Relaxed point defects in Hg2Cd2ZnSe5 (I-4m2)

Each is one defect in a periodic cell, named by the atoms that it adds and removes. Nearby atoms may have rearranged, and its site needn't be the most stable one. Unless it was free, the lattice is the bulk crystal's, which may come from another functional.

Se in place of one Cd atom (Cd9Hg10Se26Zn5), loosely relaxed in r2SCAN+rVV10:
50
Lattice="8.4785 4.2392 0 4.2392 -8.4785 0 2.1196 2.1196 -15.2136" pbc="T T T"
Zn 10.677 -2.089 -15.164
Zn 6.439 2.099 -15.157
Se 10.61 4.25 -13.983
Se 6.356 -4.242 -13.924
Se 10.628 -4.234 -13.923
Se 6.397 -0.048 -13.924
Se 10.641 0.037 -13.909
Cd 8.496 -4.236 -12.37
Cd 4.241 0.003 -12.393
Cd 8.515 -0.023 -12.353
Cd 8.513 4.266 -12.367
Cd 12.736 0.016 -12.308
Se 4.253 -2.082 -10.795
Se 8.476 -2.133 -10.799
Se 12.731 -2.12 -10.786
Se 4.213 2.116 -10.826
Se 8.477 2.127 -10.843
Hg 6.36 2.078 -9.263
Hg 6.388 -6.357 -9.157
Hg 10.609 -2.177 -9.195
Hg 6.381 -2.114 -9.178
Hg 10.598 2.177 -9.234
Se 10.462 0.014 -7.697
Se 10.502 -4.298 -7.63
Se 6.17 -4.227 -7.61
Se 1.96 0 -7.598
Se 6.307 0.019 -7.603
Hg 8.3 -4.202 -6.114
Hg 4.104 -0.069 -6.105
Hg 3.946 -4.428 -6
Hg 8.412 0.027 -5.979
Hg 8.258 4.432 -5.943
Se 4.237 -2.163 -4.493
Se 4.337 2.11 -4.509
Se 8.505 2.177 -4.453
Se 8.485 -2.143 -4.443
Se 4.423 -6.325 -4.341
Cd 10.687 -2.11 -2.988
Cd 2.148 -2.092 -2.92
Cd 6.335 -2.147 -2.936
Cd 6.415 2.096 -2.858
Se 7.124 -6.367 -2.37
Se 10.591 0.004 -1.352
Se 10.589 -4.212 -1.343
Se 6.373 -0.047 -1.31
Se 6.404 -4.191 -1.196
Se 2.162 -0.047 -1.186
Zn 4.171 -4.273 -0.013
Zn 12.643 -4.21 -0.014
Zn 8.494 -0.005 -0.041

Se in place of one Cd atom (Cd19Hg20Se51Zn10, charge +2), relaxed in r2SCAN+rVV10:
100
Lattice="12.7177 -4.2392 0 -4.2392 -12.7177 0 2.1196 2.1196 -15.2136" pbc="T T T"
Zn 10.532 -14.809 -15.197
Zn 2.18 -10.556 -15.206
Zn 6.345 -10.59 -15.212
Zn 10.525 -10.598 -15.19
Zn 6.361 -6.353 -15.208
Zn 2.161 -6.341 -15.193
Zn 10.58 -2.094 -15.209
Se 10.584 -4.228 -13.951
Se 2.136 0.023 -13.957
Se 6.349 0.033 -13.961
Se 6.347 -12.698 -13.933
Se 10.601 -12.702 -13.925
Se 2.13 -8.456 -13.93
Se 6.362 -8.471 -13.932
Se 10.607 -8.477 -13.937
Se 2.102 -4.218 -13.941
Se 6.355 -4.219 -13.95
Cd 4.219 -12.695 -12.373
Cd 8.468 -12.673 -12.369
Cd 8.485 -8.46 -12.366
Cd 0.01 -8.433 -12.363
Cd 12.715 -4.252 -12.411
Cd 4.236 -4.234 -12.384
Cd 8.468 -4.22 -12.371
Cd 4.246 0.004 -12.375
Cd 4.256 -8.459 -12.348
Cd -0.003 -4.228 -12.346
Se 8.461 -14.833 -10.857
Se 0.018 -10.578 -10.835
Se 4.256 -10.586 -10.799
Se 8.457 -10.574 -10.796
Se 0.029 -6.339 -10.783
Se 4.242 -6.335 -10.798
Se 8.495 -6.34 -10.809
Se 12.704 -6.336 -10.807
Se 4.263 -2.111 -10.82
Se 8.454 -2.096 -10.812
Hg -2.131 -10.597 -9.325
Hg 2.129 -2.163 -9.267
Hg 10.595 -2.127 -9.277
Hg 2.122 -10.578 -9.249
Hg 6.353 -10.635 -9.171
Hg 10.595 -10.549 -9.247
Hg 2.15 -6.377 -9.176
Hg 6.375 -6.345 -9.23
Hg 10.593 -6.313 -9.193
Hg 6.352 -2.073 -9.19
Se 10.597 -12.724 -7.683
Se 2.144 0.016 -7.69
Se 6.344 -12.764 -7.598
Se 2.146 -12.668 -7.598
Se 2.161 -8.498 -7.589
Se 6.363 -8.47 -7.631
Se 10.602 -8.459 -7.613
Se 2.126 -4.223 -7.605
Se 6.373 -4.219 -7.627
Se 10.574 -4.192 -7.597
Hg -0.008 -8.185 -6.175
Hg 12.747 -4.526 -6.198
Hg -0.013 -12.951 -6.134
Hg 8.507 -12.436 -6.149
Hg 4.243 -12.709 -5.973
Hg 8.476 -8.452 -6.04
Hg 4.307 -8.426 -5.994
Hg 8.433 -4.262 -5.995
Hg -0.002 -4.224 -6.032
Hg 4.256 -4.232 -6.045
Se 8.702 -14.84 -4.467
Se -0.17 -10.581 -4.504
Se 4.098 -10.568 -4.427
Se 8.395 -10.553 -4.376
Se 8.48 -6.363 -4.41
Se -0.007 -6.316 -4.375
Se 4.25 -6.321 -4.413
Se 0.017 -2.127 -4.373
Se 4.337 -2.133 -4.376
Se 8.645 -2.125 -4.419
Se -2.094 -10.578 -3.002
Cd 6.209 -10.583 -2.865
Cd 10.551 -10.578 -2.87
Cd 2.181 -2.104 -2.873
Cd 6.525 -2.11 -2.87
Cd 6.518 -14.827 -2.829
Cd 1.986 -10.565 -2.841
Cd 10.579 -6.363 -2.837
Cd 2.152 -6.323 -2.841
Cd 6.364 -6.349 -2.842
Se -2.124 -12.706 -1.275
Se 2.125 -12.7 -1.319
Se 6.343 -12.703 -1.305
Se 2.114 -8.452 -1.296
Se 6.341 -8.476 -1.297
Se 10.584 -8.479 -1.282
Se -2.136 -8.436 -1.254
Se 2.123 -4.204 -1.287
Se 6.37 -4.215 -1.302
Se 10.589 -4.229 -1.297
Zn 8.448 -8.473 -0.006
Zn -0.006 -4.22 -0.018
Zn 4.257 -4.217 -0.017

Se in place of one Cd atom (Cd19Hg20Se51Zn10, charge +1, atomic moments summing to 0.7 μB), relaxed in r2SCAN+rVV10:
100
Lattice="12.7177 -4.2392 0 -4.2392 -12.7177 0 2.1196 2.1196 -15.2136" pbc="T T T"
Zn 10.54 -10.614 -15.157
Zn 2.149 -6.36 -15.164
Se 6.359 -4.241 -13.957
Se 10.603 -4.245 -13.955
Se 2.126 -0.009 -13.957
Se 6.355 -12.722 -13.945
Se 10.573 -12.735 -13.904
Se 2.137 -8.488 -13.915
Se 6.355 -8.49 -13.945
Se 10.591 -8.477 -13.921
Se 2.12 -4.231 -13.913
Se 6.347 0.002 -13.944
Cd 4.23 -12.736 -12.381
Cd 0.003 -8.469 -12.379
Cd 8.464 -8.485 -12.364
Cd -0.009 -4.265 -12.354
Cd 4.257 -4.255 -12.367
Cd 8.48 -4.267 -12.389
Cd 12.725 -4.28 -12.395
Cd 4.228 -0.049 -12.379
Cd 8.45 -12.719 -12.345
Cd 4.253 -8.497 -12.35
Se 8.479 -14.872 -10.828
Se -0.003 -10.619 -10.844
Se 4.242 -10.625 -10.806
Se 8.47 -10.601 -10.793
Se 0.014 -6.377 -10.79
Se 4.265 -6.37 -10.801
Se 8.48 -6.369 -10.802
Se 12.688 -6.377 -10.809
Se 4.268 -2.145 -10.798
Se 8.488 -2.145 -10.826
Hg 2.092 -10.6 -9.256
Hg -2.113 -10.486 -9.274
Hg 2.111 -2.138 -9.269
Hg 6.349 -10.607 -9.201
Hg 10.599 -10.582 -9.221
Hg 6.375 -6.37 -9.188
Hg 2.15 -6.344 -9.213
Hg 10.577 -6.337 -9.186
Hg 6.397 -2.091 -9.208
Hg 10.614 -2.141 -9.244
Se 2.122 0.02 -7.71
Se 2.14 -12.699 -7.607
Se 6.3 -12.748 -7.629
Se 10.601 -12.703 -7.604
Se 2.198 -8.495 -7.644
Se 6.395 -8.497 -7.599
Se 10.622 -8.482 -7.605
Se 2.113 -4.233 -7.612
Se 6.363 -4.23 -7.616
Se 10.574 -4.226 -7.589
Hg 12.747 -4.664 -6.2
Hg 4.201 -0.427 -6.204
Hg 8.422 -12.682 -6.097
Hg 0.087 -8.437 -6.121
Hg 4.226 -12.756 -5.956
Hg 8.526 -8.562 -6
Hg 4.31 -8.529 -5.997
Hg 0.012 -4.399 -6.001
Hg 4.235 -4.356 -6.042
Hg 8.427 -4.309 -5.985
Se 8.586 -14.975 -4.606
Se -0.066 -10.733 -4.63
Se 8.42 -10.67 -4.39
Se 4.097 -10.623 -4.392
Se -0.054 -6.466 -4.37
Se 4.239 -6.411 -4.399
Se 8.482 -6.419 -4.414
Se 0.061 -2.246 -4.376
Se 4.313 -2.231 -4.371
Se 8.638 -2.168 -4.409
Se -2.091 -10.273 -3.319
Cd 6.25 -10.593 -2.871
Cd 10.609 -6.37 -2.874
Cd 2.106 -6.341 -2.857
Cd 6.502 -2.113 -2.873
Cd 6.537 -14.838 -2.833
Cd 10.523 -10.67 -2.791
Cd 1.951 -10.594 -2.823
Cd 6.368 -6.358 -2.836
Cd 2.189 -2.046 -2.803
Se 2.095 -12.726 -1.299
Se 6.358 -12.721 -1.301
Se -2.125 -12.635 -1.295
Se 2.1 -8.472 -1.293
Se 6.356 -8.493 -1.293
Se 10.599 -8.493 -1.305
Se 10.629 -4.252 -1.307
Se 2.124 -4.225 -1.297
Se 6.38 -4.229 -1.296
Se -2.135 -8.487 -1.162
Zn -4.228 -12.714 -0.009
Zn -0.033 -12.712 -0.01
Zn 4.223 -12.729 -0.017
Zn 4.24 -8.486 -0.01
Zn 8.491 -8.491 -0.016
Zn -0.003 -4.254 -0.017
Zn 4.252 -4.228 -0.017
Zn 8.504 -4.24 -0.015
